Relaxed structures: Al0.1875Ga0.8125As/AlP on GaAs(001)

Each layer is strained to the substrate's lattice, and an alloy is one quasirandom cell.

A superlattice of the two layers (Al28As24Ga20P24), relaxed in r2SCAN:
96
Lattice="7.9917 0 0 0 7.9917 0 0 0 32.7638" pbc="T T T"
Al 0 0 0.704
Ga 3.996 0 0.71
Ga 0 3.996 0.708
Ga 3.996 3.996 0.706
As 1.996 0 2.119
As 5.996 0 2.119
As 2 3.996 2.122
As 5.992 3.996 2.122
Ga 2.001 1.997 3.533
Ga 5.991 1.997 3.533
Ga 2.001 5.995 3.533
Ga 5.991 5.995 3.533
As 0 1.998 4.948
As 0 5.994 4.948
As 3.996 1.999 4.951
As 3.996 5.993 4.951
Al 0 0 6.357
Ga 3.996 0 6.366
Al 0 3.996 6.357
Ga 3.996 3.996 6.366
As 1.995 0 7.776
As 5.997 0 7.776
As 1.996 3.996 7.774
As 5.996 3.996 7.774
Ga 2.001 1.999 9.192
Ga 5.991 1.999 9.192
Ga 2.001 5.992 9.192
Ga 5.991 5.992 9.192
As 0 1.996 10.606
As 3.996 1.998 10.609
As 0 5.996 10.606
As 3.996 5.994 10.609
Al 0 0 12.02
Ga 3.996 0 12.025
Ga 0 3.996 12.017
Ga 3.996 3.996 12.021
As 1.996 0 13.434
As 5.996 0 13.434
As 1.997 3.996 13.434
As 5.994 3.996 13.434
Ga 2 1.998 14.85
Ga 5.992 1.998 14.85
Ga 2 5.994 14.85
Ga 5.992 5.994 14.85
As 0 1.998 16.266
As 3.996 1.999 16.268
As 0 5.994 16.266
As 3.996 5.993 16.268
Al 0 0 17.677
Al 3.996 0 17.677
Al 0 3.996 17.677
Al 3.996 3.996 17.678
P 1.998 0 18.995
P 5.994 0 18.995
P 1.998 3.996 18.996
P 5.994 3.996 18.996
Al 1.998 1.998 20.313
Al 5.994 1.998 20.313
Al 1.998 5.994 20.313
Al 5.994 5.994 20.313
P 0 1.998 21.629
P 3.996 1.998 21.629
P 0 5.994 21.629
P 3.996 5.994 21.629
Al 0 0 22.945
Al 3.996 0 22.945
Al 0 3.996 22.945
Al 3.996 3.996 22.945
P 1.998 0 24.261
P 5.994 0 24.261
P 1.998 3.996 24.261
P 5.994 3.996 24.261
Al 1.998 1.998 25.577
Al 5.994 1.998 25.577
Al 1.998 5.994 25.577
Al 5.994 5.994 25.577
P 0 1.998 26.893
P 3.996 1.998 26.893
P 0 5.994 26.893
P 3.996 5.994 26.893
Al 0 0 28.21
Al 3.996 0 28.209
Al 0 3.996 28.21
Al 3.996 3.996 28.208
P 1.998 0 29.526
P 5.994 0 29.526
P 1.999 3.996 29.524
P 5.993 3.996 29.524
Al 1.998 1.999 30.839
Al 5.994 1.999 30.839
Al 1.998 5.992 30.839
Al 5.994 5.992 30.839
P 3.996 1.998 32.149
P 3.996 5.994 32.149
P 0 1.999 32.152
P 0 5.993 32.152
